Relaxed structures: I41/amd Sn(110) on Fm-3m NdSe(100)

8 cells of Sn(110) on 6 of NdSe(100), with [1-10] along [011]; the film is strained by +2.1% and −0.8% in the plane and −0.4% along its normal. The learned potential PET-MAD placed the film on the substrate, for up to three pairs of terminations. DFT then relaxed up to 6 Å on each side of the interface, with the rest of the substrate held and the rest of the film rigid, and the same atoms of each slab alone.

The strained slab of I41/amd Sn(110) alone (Sn48), relaxed in r2SCAN+rVV10:
48
Lattice="8.4233 0 0 0 12.6349 0 0 0 24" pbc="T T F"
Sn 4.864 0.627 6.832
Sn 0.652 2.205 6.831
Sn 4.863 3.786 6.833
Sn 0.653 5.363 6.829
Sn 4.865 6.945 6.832
Sn 0.653 8.523 6.83
Sn 4.863 10.104 6.835
Sn 0.651 11.681 6.829
Sn 2.553 0.745 8.722
Sn 6.766 2.33 8.724
Sn 2.552 3.904 8.724
Sn 6.768 5.489 8.724
Sn 2.554 7.063 8.723
Sn 6.767 8.647 8.724
Sn 2.551 10.222 8.724
Sn 6.767 11.806 8.724
Sn 0.483 0.373 11.002
Sn 4.696 1.958 11.003
Sn 0.483 3.531 11.002
Sn 4.696 5.117 11.003
Sn 0.483 6.69 11.002
Sn 4.696 8.275 11.003
Sn 0.483 9.848 11.003
Sn 4.696 11.434 11.003
Sn 6.665 0.77 13.01
Sn 2.454 2.349 13.01
Sn 6.665 3.928 13.01
Sn 2.454 5.508 13.01
Sn 6.665 7.087 13.01
Sn 2.454 8.666 13.01
Sn 6.665 10.246 13.01
Sn 2.454 11.825 13.01
Sn 0.351 1.536 15.13
Sn 4.563 3.115 15.13
Sn 0.351 4.695 15.13
Sn 4.563 6.274 15.13
Sn 0.351 7.853 15.13
Sn 4.563 9.433 15.13
Sn 0.351 11.012 15.13
Sn 4.563 12.591 15.13
Sn 2.47 0.786 17.085
Sn 6.682 2.366 17.085
Sn 2.47 3.945 17.085
Sn 6.682 5.524 17.085
Sn 2.47 7.104 17.085
Sn 6.682 8.683 17.085
Sn 2.47 10.262 17.085
Sn 6.682 11.842 17.085
